Relaxed structures from a DFT study of B substituting for Si at the (103)[010] symmetric tilt grain boundary in C11b WSi2

They can include metastable forms and reference structures, such as a clean host or a free molecule. Learned potentials proposed many of the starting structures, and made any amorphous part.

A periodic cell (BSi139W70), relaxed in r2SCAN with the first 15 atoms held:
210
Lattice="8.029 -6.1993 0 8.029 6.1993 0 0 0 28.3494" pbc="T T T"
Si 8.029 -5.702 0
W 6.423 -3.681 0
W 9.635 -3.681 0
Si 4.817 -1.635 0
Si 8.029 -1.635 0
Si 11.241 -1.635 0
Si 3.212 0.497 0
Si 6.423 0.497 0
Si 9.635 0.497 0
Si 12.846 0.497 0
W 4.817 2.518 0
W 8.029 2.518 0
W 11.241 2.518 0
Si 6.423 4.564 0
Si 9.635 4.564 0
Si 8.029 -4.107 2.032
Si 3.212 -2.024 2.03
Si 6.423 -2.024 2.03
Si 9.635 -2.024 2.03
Si 12.846 -2.024 2.03
W 1.605 0.031 2.048
W 4.817 0.03 2.048
W 8.029 0.031 2.048
W 11.24 0.031 2.048
W 14.451 0.031 2.048
Si 3.212 2.092 2.032
Si 6.423 2.092 2.032
Si 9.635 2.092 2.032
Si 12.847 2.092 2.032
Si 8.029 4.175 2.03
Si 6.423 -4.513 4.071
Si 9.635 -4.513 4.071
W 4.818 -2.453 4.06
W 8.029 -2.453 4.061
W 11.24 -2.453 4.061
Si 3.212 -0.397 4.056
Si 6.424 -0.397 4.056
Si 9.635 -0.397 4.056
Si 12.846 -0.397 4.056
Si 4.818 1.686 4.071
Si 8.029 1.687 4.071
Si 11.241 1.687 4.071
W 6.423 3.746 4.06
W 9.635 3.746 4.06
Si 8.029 5.803 4.056
W 8.028 -4.947 6.087
Si 6.423 -2.886 6.075
Si 9.634 -2.886 6.076
Si 1.606 -0.806 6.094
Si 4.818 -0.807 6.095
Si 8.03 -0.807 6.097
Si 11.24 -0.807 6.097
Si 14.451 -0.807 6.095
W 3.212 1.252 6.087
W 6.424 1.252 6.088
W 9.634 1.252 6.088
W 12.845 1.252 6.088
Si 4.817 3.313 6.075
Si 8.029 3.313 6.074
Si 11.241 3.313 6.074
Si 4.817 -3.302 8.122
Si 8.029 -3.301 8.122
Si 11.24 -3.301 8.122
W 3.212 -1.241 8.108
W 6.426 -1.24 8.113
W 9.634 -1.239 8.116
W 12.843 -1.24 8.113
Si 1.605 0.82 8.1
Si 4.82 0.818 8.103
Si 8.03 0.819 8.105
Si 11.239 0.819 8.104
Si 14.448 0.818 8.103
Si 6.423 2.898 8.122
Si 9.635 2.898 8.121
W 8.028 4.958 8.108
Si 8.029 -5.786 10.133
W 6.421 -3.733 10.134
W 9.634 -3.734 10.128
Si 4.817 -1.673 10.122
Si 8.032 -1.673 10.134
Si 11.237 -1.673 10.134
Si 3.211 0.413 10.133
W 4.819 2.467 10.134
W 8.03 2.462 10.137
W 11.238 2.462 10.137
Si 6.423 4.526 10.123
Si 9.634 4.525 10.12
Si 6.434 0.405 10.151
Si 9.634 0.406 10.157
Si 12.834 0.405 10.151
W 1.606 -0.013 12.138
W 4.817 -0.016 12.14
W 14.452 -0.016 12.14
Si 8.033 -4.154 12.155
Si 3.209 -2.079 12.152
Si 6.425 -2.079 12.159
Si 9.634 -2.056 12.186
Si 12.843 -2.079 12.16
W 8.046 -0.026 12.187
W 11.223 -0.026 12.187
Si 3.206 2.045 12.155
Si 6.428 2.035 12.162
Si 9.634 2.027 12.175
Si 12.84 2.035 12.162
Si 8.031 4.12 12.152
Si 6.429 -4.545 14.175
Si 9.635 -4.546 14.175
W 4.814 -2.504 14.175
W 8.042 -2.49 14.175
W 11.227 -2.49 14.175
B 9.634 -0.729 14.172
Si 3.211 -0.477 14.175
Si 6.41 -0.481 14.175
Si 12.859 -0.481 14.175
Si 8.056 1.647 14.175
Si 11.213 1.647 14.175
Si 4.812 1.654 14.175
W 6.427 3.695 14.175
W 9.635 3.712 14.175
Si 8.029 5.722 14.175
Si 8.033 -4.154 16.195
Si 3.209 -2.079 16.198
Si 6.426 -2.079 16.191
Si 9.635 -2.055 16.164
Si 12.844 -2.079 16.191
W 1.607 -0.013 16.213
W 4.817 -0.016 16.209
W 8.047 -0.026 16.163
W 11.225 -0.026 16.163
W 14.454 -0.016 16.209
Si 3.207 2.045 16.195
Si 6.428 2.035 16.188
Si 9.635 2.027 16.175
Si 12.841 2.035 16.188
Si 8.031 4.12 16.198
Si 8.029 -5.786 18.217
W 6.421 -3.733 18.215
W 9.635 -3.733 18.222
Si 4.817 -1.673 18.227
Si 8.032 -1.673 18.215
Si 11.237 -1.673 18.216
Si 3.211 0.413 18.217
Si 6.435 0.405 18.199
Si 9.635 0.406 18.193
Si 12.835 0.404 18.199
W 4.82 2.466 18.215
W 8.031 2.462 18.213
W 11.239 2.462 18.213
Si 6.423 4.526 18.227
Si 9.635 4.525 18.23
Si 4.818 -3.302 20.228
Si 8.03 -3.301 20.228
Si 11.24 -3.301 20.228
W 3.213 -1.241 20.241
W 6.426 -1.24 20.237
W 9.635 -1.239 20.234
W 12.844 -1.24 20.237
Si 1.606 0.82 20.25
Si 4.821 0.818 20.247
Si 8.031 0.819 20.245
Si 11.239 0.819 20.245
Si 14.449 0.818 20.247
Si 6.423 2.898 20.228
Si 9.635 2.897 20.229
W 8.028 4.958 20.242
W 8.028 -4.947 22.262
Si 6.423 -2.886 22.275
Si 9.635 -2.885 22.274
Si 1.606 -0.806 22.256
Si 4.819 -0.806 22.254
Si 8.03 -0.807 22.253
Si 11.24 -0.807 22.253
Si 14.451 -0.806 22.254
W 3.212 1.252 22.262
W 6.424 1.252 22.262
W 9.635 1.252 22.262
W 12.845 1.252 22.262
Si 4.817 3.313 22.275
Si 8.029 3.313 22.276
Si 11.241 3.313 22.276
Si 6.423 -4.513 24.279
Si 9.635 -4.513 24.278
W 4.818 -2.453 24.29
W 8.029 -2.453 24.289
W 11.241 -2.453 24.289
Si 3.212 -0.397 24.294
Si 6.424 -0.397 24.293
Si 9.635 -0.397 24.293
Si 12.846 -0.397 24.293
Si 4.818 1.687 24.279
Si 8.03 1.687 24.279
Si 11.241 1.687 24.279
W 6.423 3.746 24.29
W 9.635 3.746 24.29
Si 8.029 5.803 24.294
Si 8.029 -4.107 26.317
Si 3.212 -2.024 26.319
Si 6.424 -2.024 26.319
Si 9.635 -2.024 26.319
Si 12.847 -2.024 26.319
W 1.606 0.031 26.302
W 4.817 0.031 26.302
W 8.029 0.031 26.302
W 11.24 0.031 26.302
W 14.451 0.031 26.302
Si 3.212 2.092 26.317
Si 6.423 2.092 26.317
Si 9.635 2.092 26.318
Si 12.847 2.092 26.317
Si 8.029 4.176 26.319

A periodic cell (BSi139W70), relaxed in r2SCAN with the first 15 atoms held:
210
Lattice="8.029 -6.1993 0 8.029 6.1993 0 0 0 28.3494" pbc="T T T"
Si 8.029 -5.702 0
W 6.423 -3.681 0
W 9.635 -3.681 0
Si 4.817 -1.635 0
Si 8.029 -1.635 0
Si 11.241 -1.635 0
Si 3.212 0.497 0
Si 6.423 0.497 0
Si 9.635 0.497 0
Si 12.846 0.497 0
W 4.817 2.518 0
W 8.029 2.518 0
W 11.241 2.518 0
Si 6.423 4.564 0
Si 9.635 4.564 0
Si 8.029 -4.107 2.031
Si 3.212 -2.024 2.03
Si 6.423 -2.024 2.03
Si 9.635 -2.024 2.03
Si 12.847 -2.024 2.03
W 1.606 0.031 2.046
W 4.817 0.031 2.046
W 8.029 0.031 2.046
W 11.241 0.031 2.046
W 14.452 0.031 2.046
Si 3.212 2.092 2.032
Si 6.423 2.092 2.032
Si 9.635 2.092 2.032
Si 12.847 2.092 2.032
Si 8.029 4.175 2.03
Si 6.424 -4.513 4.07
Si 9.635 -4.513 4.07
W 4.818 -2.453 4.059
W 8.029 -2.453 4.058
W 11.241 -2.453 4.058
Si 3.212 -0.397 4.056
Si 6.423 -0.397 4.055
Si 9.635 -0.397 4.055
Si 12.847 -0.397 4.055
Si 4.817 1.686 4.07
Si 8.029 1.687 4.07
Si 11.241 1.687 4.07
W 6.423 3.746 4.059
W 9.635 3.746 4.059
Si 8.029 5.802 4.056
W 8.029 -4.947 6.085
Si 6.424 -2.886 6.074
Si 9.635 -2.886 6.074
Si 1.606 -0.806 6.096
Si 4.818 -0.806 6.095
Si 8.029 -0.807 6.094
Si 11.241 -0.807 6.094
Si 14.452 -0.806 6.095
W 3.211 1.253 6.085
W 6.422 1.253 6.085
W 9.635 1.253 6.084
W 12.847 1.253 6.085
Si 4.817 3.313 6.074
Si 8.028 3.313 6.075
Si 11.241 3.314 6.075
Si 4.823 -3.302 8.125
Si 8.03 -3.302 8.123
Si 11.239 -3.302 8.123
W 3.212 -1.239 8.109
W 6.424 -1.239 8.107
W 9.635 -1.24 8.106
W 12.846 -1.239 8.107
Si 1.606 0.818 8.105
Si 4.815 0.82 8.103
Si 8.028 0.82 8.1
Si 11.241 0.82 8.099
Si 14.454 0.82 8.104
Si 6.418 2.898 8.125
Si 9.635 2.9 8.12
W 8.029 4.96 8.109
Si 8.03 -5.783 10.149
W 6.427 -3.734 10.135
W 9.635 -3.734 10.136
Si 4.818 -1.672 10.124
Si 8.029 -1.678 10.124
Si 11.24 -1.678 10.125
Si 3.21 0.417 10.149
Si 6.421 0.412 10.137
Si 9.635 0.412 10.133
Si 12.849 0.412 10.137
W 4.813 2.466 10.135
W 8.029 2.468 10.129
W 11.241 2.467 10.129
Si 6.422 4.527 10.124
Si 9.634 4.534 10.128
W 4.815 -0.014 12.148
W 8.029 -0.014 12.139
W 11.241 -0.014 12.14
W 14.455 -0.014 12.148
Si 8.094 -4.183 12.23
Si 3.213 -2.077 12.158
Si 6.433 -2.085 12.157
Si 9.634 -2.078 12.151
Si 12.836 -2.085 12.157
W 1.606 -0.026 12.156
Si 3.146 2.016 12.23
Si 6.416 2.042 12.155
Si 9.634 2.042 12.153
Si 12.853 2.042 12.155
Si 8.027 4.123 12.158
Si 6.422 -4.536 14.175
B 9.635 -4.448 14.176
W 4.818 -2.498 14.175
W 8.055 -2.519 14.175
W 11.214 -2.519 14.175
Si 6.429 -0.488 14.175
Si 9.635 -0.484 14.175
Si 12.84 -0.488 14.175
Si 3.183 -0.441 14.175
Si 4.819 1.663 14.175
Si 8.03 1.655 14.175
Si 11.24 1.655 14.175
W 6.423 3.701 14.175
W 9.635 3.696 14.175
Si 8.058 5.758 14.175
Si 8.094 -4.183 16.12
Si 3.147 2.017 16.12
Si 3.214 -2.077 16.192
Si 6.434 -2.085 16.193
Si 9.635 -2.078 16.2
Si 12.836 -2.085 16.193
W 1.607 -0.026 16.194
W 4.815 -0.014 16.201
W 8.029 -0.014 16.21
W 11.242 -0.014 16.21
W 14.456 -0.014 16.201
Si 6.417 2.042 16.195
Si 9.635 2.042 16.197
Si 12.853 2.042 16.195
Si 8.027 4.123 16.192
Si 8.03 -5.783 18.201
W 6.427 -3.734 18.215
W 9.635 -3.734 18.214
Si 4.818 -1.672 18.226
Si 8.029 -1.678 18.225
Si 11.24 -1.678 18.225
Si 3.211 0.417 18.201
Si 6.421 0.412 18.213
Si 9.635 0.412 18.217
Si 12.849 0.412 18.212
W 4.814 2.466 18.215
W 8.029 2.468 18.221
W 11.241 2.468 18.221
Si 6.422 4.527 18.226
Si 9.635 4.533 18.221
Si 4.823 -3.302 20.225
Si 8.03 -3.302 20.226
Si 11.24 -3.302 20.226
W 3.212 -1.239 20.241
W 6.424 -1.239 20.243
W 9.635 -1.24 20.244
W 12.846 -1.239 20.243
Si 1.606 0.818 20.245
Si 4.815 0.82 20.246
Si 14.455 0.82 20.246
Si 6.418 2.898 20.225
Si 9.635 2.901 20.229
W 8.029 4.96 20.241
Si 8.028 0.82 20.25
Si 11.242 0.82 20.25
W 8.029 -4.947 22.264
Si 6.424 -2.886 22.275
Si 9.635 -2.886 22.276
Si 1.606 -0.806 22.254
Si 4.818 -0.806 22.255
Si 8.029 -0.806 22.256
Si 11.241 -0.806 22.256
Si 14.452 -0.806 22.255
W 3.211 1.253 22.264
W 6.422 1.253 22.264
W 9.635 1.253 22.265
W 12.847 1.253 22.264
Si 4.817 3.314 22.275
Si 8.028 3.314 22.275
Si 11.242 3.314 22.275
Si 6.424 -4.513 24.279
Si 9.635 -4.513 24.279
W 4.817 -2.453 24.291
W 8.029 -2.453 24.292
W 11.241 -2.453 24.291
Si 3.212 -0.397 24.294
Si 6.423 -0.397 24.294
Si 9.635 -0.397 24.295
Si 12.847 -0.397 24.294
Si 4.817 1.687 24.279
Si 8.029 1.687 24.279
Si 11.241 1.687 24.279
W 6.423 3.746 24.291
W 9.635 3.746 24.291
Si 8.029 5.802 24.294
Si 8.029 -4.107 26.318
Si 3.212 -2.024 26.319
Si 6.423 -2.024 26.32
Si 9.635 -2.024 26.32
Si 12.847 -2.024 26.319
W 1.605 0.031 26.304
W 4.817 0.031 26.303
W 8.028 0.031 26.303
W 11.24 0.031 26.304
W 14.452 0.031 26.303
Si 3.212 2.092 26.318
Si 6.423 2.092 26.318
Si 9.635 2.092 26.318
Si 12.847 2.092 26.318
Si 8.029 4.175 26.319

A periodic cell (BSi139W70), relaxed in r2SCAN with the first 15 atoms held:
210
Lattice="8.029 -6.1993 0 8.029 6.1993 0 0 0 28.3494" pbc="T T T"
Si 8.029 -5.702 0
W 6.423 -3.681 0
W 9.635 -3.681 0
Si 4.817 -1.635 0
Si 8.029 -1.635 0
Si 11.241 -1.635 0
Si 3.212 0.497 0
Si 6.423 0.497 0
Si 9.635 0.497 0
Si 12.846 0.497 0
W 4.817 2.518 0
W 8.029 2.518 0
W 11.241 2.518 0
Si 6.423 4.564 0
Si 9.635 4.564 0
Si 8.029 -4.108 2.032
Si 3.212 -2.025 2.03
Si 6.424 -2.025 2.03
Si 9.635 -2.026 2.03
Si 12.846 -2.026 2.03
W 1.606 0.03 2.044
W 4.817 0.03 2.044
W 8.029 0.03 2.043
W 11.241 0.03 2.044
W 14.452 0.03 2.044
Si 3.212 2.091 2.032
Si 6.423 2.092 2.031
Si 9.635 2.091 2.031
Si 12.847 2.092 2.032
Si 8.029 4.174 2.03
Si 6.423 -4.514 4.069
Si 9.635 -4.514 4.07
W 4.818 -2.454 4.056
W 8.029 -2.454 4.056
W 11.241 -2.454 4.056
Si 3.212 -0.398 4.055
Si 6.424 -0.398 4.054
Si 9.635 -0.398 4.054
Si 12.846 -0.398 4.054
Si 4.818 1.685 4.069
Si 8.029 1.685 4.069
Si 11.241 1.685 4.069
W 6.423 3.746 4.056
W 9.635 3.746 4.056
Si 8.028 5.801 4.055
W 8.028 -4.948 6.081
Si 6.424 -2.887 6.074
Si 9.635 -2.889 6.074
Si 1.606 -0.806 6.093
Si 4.822 -0.809 6.096
Si 8.03 -0.809 6.094
Si 11.24 -0.809 6.094
Si 14.448 -0.809 6.096
W 3.212 1.251 6.081
W 6.424 1.252 6.081
W 9.635 1.252 6.081
W 12.845 1.252 6.082
Si 4.816 3.313 6.074
Si 8.029 3.313 6.072
Si 11.241 3.313 6.072
Si 4.819 -3.302 8.117
Si 8.028 -3.296 8.121
Si 11.241 -3.296 8.121
W 3.212 -1.241 8.103
W 6.427 -1.241 8.107
W 9.635 -1.24 8.104
W 12.843 -1.241 8.107
Si 1.605 0.825 8.103
Si 4.818 0.819 8.099
Si 8.03 0.814 8.101
Si 11.239 0.813 8.101
Si 14.451 0.819 8.099
Si 6.421 2.898 8.117
Si 9.635 2.898 8.115
W 8.028 4.959 8.103
Si 8.027 -5.782 10.135
W 6.422 -3.733 10.126
W 9.634 -3.737 10.117
Si 4.823 -1.671 10.117
Si 3.213 0.417 10.135
Si 6.43 0.404 10.135
Si 9.634 0.403 10.132
Si 12.839 0.404 10.135
W 4.818 2.467 10.126
W 8.029 2.466 10.127
W 11.24 2.466 10.127
Si 6.417 4.528 10.117
Si 9.634 4.529 10.115
Si 8.082 -1.695 10.172
Si 11.187 -1.695 10.172
Si 8.083 -4.09 12.134
Si 3.21 -2.075 12.144
Si 6.426 -2.075 12.142
Si 12.842 -2.074 12.142
W 1.606 -0.011 12.135
W 4.817 -0.01 12.139
W 8.048 -0.038 12.134
W 11.221 -0.038 12.134
W 14.453 -0.01 12.139
Si 6.422 2.036 12.149
Si 9.634 2.033 12.15
Si 12.846 2.036 12.15
Si 3.156 2.109 12.134
Si 8.029 4.125 12.144
B 9.634 -1.967 12.267
Si 9.635 -0.511 14.123
Si 6.432 -4.543 14.161
Si 9.635 -4.54 14.162
W 4.816 -2.501 14.172
W 8.041 -2.497 14.153
W 11.229 -2.497 14.153
Si 3.213 -0.476 14.168
Si 6.425 -0.483 14.166
Si 12.844 -0.483 14.167
Si 8.032 1.647 14.166
Si 11.237 1.647 14.166
Si 4.808 1.656 14.161
W 6.424 3.698 14.172
W 9.635 3.698 14.172
Si 8.027 5.723 14.168
Si 8.028 -4.156 16.185
Si 3.212 -2.077 16.195
Si 6.431 -2.079 16.187
Si 9.635 -2.073 16.184
Si 12.839 -2.079 16.187
W 1.607 -0.015 16.207
W 4.817 -0.015 16.211
W 8.029 -0.015 16.202
W 11.242 -0.015 16.202
W 14.454 -0.015 16.211
Si 3.212 2.043 16.185
Si 6.42 2.04 16.189
Si 9.635 2.038 16.189
Si 12.849 2.04 16.189
Si 8.029 4.122 16.195
Si 8.029 -5.786 18.214
W 6.424 -3.73 18.22
W 9.635 -3.73 18.217
Si 4.819 -1.671 18.228
Si 8.029 -1.671 18.226
Si 11.24 -1.671 18.226
Si 3.212 0.414 18.214
Si 6.426 0.412 18.212
Si 9.635 0.413 18.212
Si 12.844 0.412 18.212
W 4.817 2.469 18.22
W 8.03 2.468 18.221
W 11.24 2.468 18.221
Si 6.422 4.528 18.228
Si 9.635 4.529 18.23
Si 4.818 -3.299 20.231
Si 8.029 -3.298 20.231
Si 11.24 -3.298 20.231
W 3.212 -1.237 20.245
W 6.424 -1.238 20.244
W 9.635 -1.238 20.244
W 12.846 -1.238 20.244
Si 6.423 2.901 20.231
Si 9.635 2.901 20.232
W 8.029 4.962 20.245
Si 1.606 0.822 20.251
Si 4.818 0.821 20.251
Si 8.029 0.821 20.252
Si 11.241 0.821 20.252
Si 14.452 0.821 20.251
W 8.029 -4.945 22.266
Si 6.423 -2.884 22.278
Si 9.635 -2.884 22.278
Si 1.606 -0.804 22.258
Si 4.818 -0.805 22.258
Si 8.029 -0.805 22.258
Si 11.24 -0.805 22.258
Si 14.452 -0.805 22.258
W 3.211 1.254 22.266
W 6.423 1.254 22.267
W 9.635 1.254 22.267
W 12.846 1.254 22.267
Si 4.817 3.315 22.278
Si 8.029 3.315 22.278
Si 11.241 3.315 22.278
Si 6.423 -4.511 24.281
Si 9.635 -4.511 24.281
W 4.817 -2.452 24.293
W 8.029 -2.452 24.293
W 11.24 -2.452 24.292
Si 3.212 -0.396 24.296
Si 6.423 -0.396 24.296
Si 9.635 -0.396 24.296
Si 12.846 -0.396 24.296
Si 4.817 1.688 24.281
Si 8.029 1.688 24.282
Si 11.241 1.688 24.282
W 6.423 3.748 24.293
W 9.635 3.748 24.293
Si 8.029 5.804 24.296
Si 8.029 -4.106 26.319
Si 3.212 -2.023 26.321
Si 6.423 -2.023 26.321
Si 9.635 -2.023 26.321
Si 12.846 -2.023 26.321
W 1.605 0.032 26.304
W 4.817 0.032 26.304
W 8.028 0.032 26.304
W 11.24 0.032 26.304
W 14.451 0.032 26.304
Si 3.212 2.093 26.319
Si 6.423 2.093 26.319
Si 9.635 2.093 26.319
Si 12.847 2.093 26.319
Si 8.029 4.176 26.321

A periodic cell (BSi139W70), relaxed in r2SCAN with the first 15 atoms held:
210
Lattice="8.029 -6.1993 0 8.029 6.1993 0 0 0 28.3494" pbc="T T T"
Si 8.029 -5.702 0
W 6.423 -3.681 0
W 9.635 -3.681 0
Si 4.817 -1.635 0
Si 8.029 -1.635 0
Si 11.241 -1.635 0
Si 3.212 0.497 0
Si 6.423 0.497 0
Si 9.635 0.497 0
Si 12.846 0.497 0
W 4.817 2.518 0
W 8.029 2.518 0
W 11.241 2.518 0
Si 6.423 4.564 0
Si 9.635 4.564 0
Si 8.029 -4.107 2.031
Si 3.212 -2.025 2.029
Si 6.423 -2.025 2.029
Si 9.635 -2.025 2.029
Si 12.846 -2.025 2.029
W 1.605 0.031 2.044
W 4.817 0.031 2.044
W 8.029 0.031 2.044
W 11.24 0.031 2.044
W 14.452 0.031 2.044
Si 3.212 2.092 2.031
Si 6.423 2.092 2.031
Si 9.635 2.092 2.031
Si 12.847 2.092 2.031
Si 8.029 4.175 2.029
Si 6.424 -4.513 4.068
Si 9.635 -4.513 4.068
W 4.818 -2.453 4.056
W 8.029 -2.453 4.055
W 11.24 -2.453 4.056
Si 3.211 -0.397 4.054
Si 6.423 -0.397 4.053
Si 9.635 -0.397 4.053
Si 12.847 -0.397 4.054
Si 4.817 1.687 4.068
Si 8.029 1.686 4.068
Si 11.241 1.686 4.068
W 6.423 3.746 4.056
W 9.635 3.746 4.056
Si 8.029 5.802 4.054
W 8.029 -4.946 6.082
Si 6.423 -2.887 6.071
Si 9.634 -2.887 6.071
Si 1.606 -0.807 6.093
Si 4.817 -0.807 6.091
Si 8.029 -0.807 6.091
Si 11.241 -0.807 6.091
Si 14.452 -0.807 6.093
W 3.211 1.252 6.082
W 6.423 1.252 6.081
W 9.635 1.252 6.081
W 12.847 1.252 6.082
Si 4.816 3.313 6.072
Si 8.029 3.314 6.071
Si 11.242 3.313 6.073
Si 4.822 -3.303 8.12
Si 8.029 -3.302 8.119
Si 11.235 -3.303 8.12
W 3.213 -1.239 8.104
W 6.423 -1.241 8.102
W 9.634 -1.241 8.102
W 12.844 -1.239 8.104
Si 1.602 0.819 8.103
Si 4.816 0.819 8.098
Si 8.028 0.82 8.097
Si 11.241 0.819 8.098
Si 14.455 0.819 8.103
Si 6.422 2.901 8.116
Si 9.635 2.901 8.116
W 8.029 4.958 8.098
W 6.438 -3.737 10.141
W 9.618 -3.737 10.141
Si 4.827 -1.679 10.125
Si 8.028 -1.675 10.118
Si 11.23 -1.679 10.125
Si 3.209 0.414 10.135
Si 6.423 0.407 10.134
Si 9.634 0.407 10.134
Si 12.847 0.413 10.135
W 4.817 2.468 10.125
W 8.028 2.467 10.125
W 11.24 2.468 10.125
Si 6.426 4.535 10.118
Si 9.63 4.535 10.118
Si 8.028 -5.768 10.154
B 8.027 -4.251 11.951
Si 3.209 -2.07 12.145
Si 12.848 -2.07 12.145
W 1.585 0.009 12.134
W 4.818 -0.018 12.139
W 8.028 -0.021 12.134
W 11.239 -0.018 12.14
W 14.472 0.009 12.133
Si 8.028 4.132 12.144
Si 6.478 -2.143 12.155
Si 9.578 -2.143 12.155
Si 3.206 2.04 12.154
Si 6.424 2.04 12.15
Si 9.633 2.04 12.151
Si 12.85 2.04 12.154
Si 6.481 -4.534 14.11
Si 9.577 -4.534 14.111
W 4.817 -2.498 14.17
W 8.029 -2.492 14.178
W 11.24 -2.498 14.17
Si 3.207 -0.476 14.169
Si 6.424 -0.486 14.164
Si 9.634 -0.486 14.164
Si 12.85 -0.476 14.169
Si 4.815 1.654 14.171
Si 8.029 1.653 14.17
Si 11.243 1.654 14.171
W 6.424 3.701 14.171
W 9.634 3.701 14.171
Si 8.029 5.734 14.167
Si 8.029 -4.163 16.181
Si 3.217 -2.078 16.196
Si 6.427 -2.078 16.191
Si 9.632 -2.078 16.191
Si 12.842 -2.078 16.196
W 1.608 -0.017 16.209
W 4.819 -0.014 16.212
W 8.03 -0.012 16.209
W 11.241 -0.014 16.212
W 14.453 -0.017 16.209
Si 3.195 2.035 16.174
Si 6.422 2.042 16.194
Si 9.637 2.042 16.194
Si 12.863 2.034 16.174
Si 8.029 4.125 16.195
Si 8.029 -5.786 18.214
W 6.424 -3.731 18.221
W 9.635 -3.731 18.221
Si 4.819 -1.672 18.229
Si 8.029 -1.672 18.23
Si 11.24 -1.672 18.229
Si 3.212 0.414 18.213
Si 6.423 0.413 18.215
Si 9.636 0.413 18.215
Si 12.847 0.414 18.213
W 4.816 2.468 18.221
W 8.029 2.47 18.223
W 11.243 2.468 18.221
Si 6.422 4.53 18.229
Si 9.636 4.53 18.229
Si 4.819 -3.299 20.232
Si 8.029 -3.299 20.232
Si 11.24 -3.299 20.232
W 3.212 -1.238 20.247
W 6.424 -1.238 20.247
W 9.635 -1.238 20.247
W 12.847 -1.238 20.247
Si 6.422 2.9 20.232
Si 9.637 2.9 20.232
W 8.029 4.961 20.246
Si 1.606 0.821 20.252
Si 4.817 0.821 20.252
Si 8.029 0.822 20.253
Si 11.241 0.821 20.252
Si 14.453 0.821 20.252
W 8.029 -4.945 22.268
Si 6.424 -2.885 22.279
Si 9.635 -2.884 22.279
Si 1.606 -0.805 22.258
Si 4.818 -0.805 22.259
Si 8.029 -0.805 22.259
Si 11.241 -0.805 22.259
Si 14.452 -0.805 22.258
W 3.211 1.254 22.268
W 6.423 1.254 22.268
W 9.635 1.254 22.268
W 12.847 1.254 22.268
Si 4.817 3.315 22.279
Si 8.029 3.315 22.278
Si 11.241 3.315 22.279
Si 6.424 -4.512 24.282
Si 9.635 -4.512 24.282
W 4.818 -2.452 24.294
W 8.029 -2.452 24.294
W 11.241 -2.452 24.294
Si 3.212 -0.396 24.297
Si 6.423 -0.396 24.297
Si 9.635 -0.396 24.297
Si 12.847 -0.396 24.297
Si 4.818 1.688 24.282
Si 8.029 1.688 24.282
Si 11.241 1.688 24.282
W 6.423 3.747 24.293
W 9.635 3.747 24.293
Si 8.029 5.803 24.297
Si 8.029 -4.106 26.319
Si 3.212 -2.024 26.321
Si 6.424 -2.024 26.321
Si 9.635 -2.024 26.321
Si 12.847 -2.024 26.321
W 1.605 0.031 26.305
W 4.817 0.032 26.305
W 8.029 0.032 26.305
W 11.24 0.032 26.305
W 14.452 0.031 26.305
Si 3.212 2.093 26.319
Si 6.423 2.093 26.319
Si 9.635 2.093 26.319
Si 12.847 2.093 26.319
Si 8.029 4.176 26.321
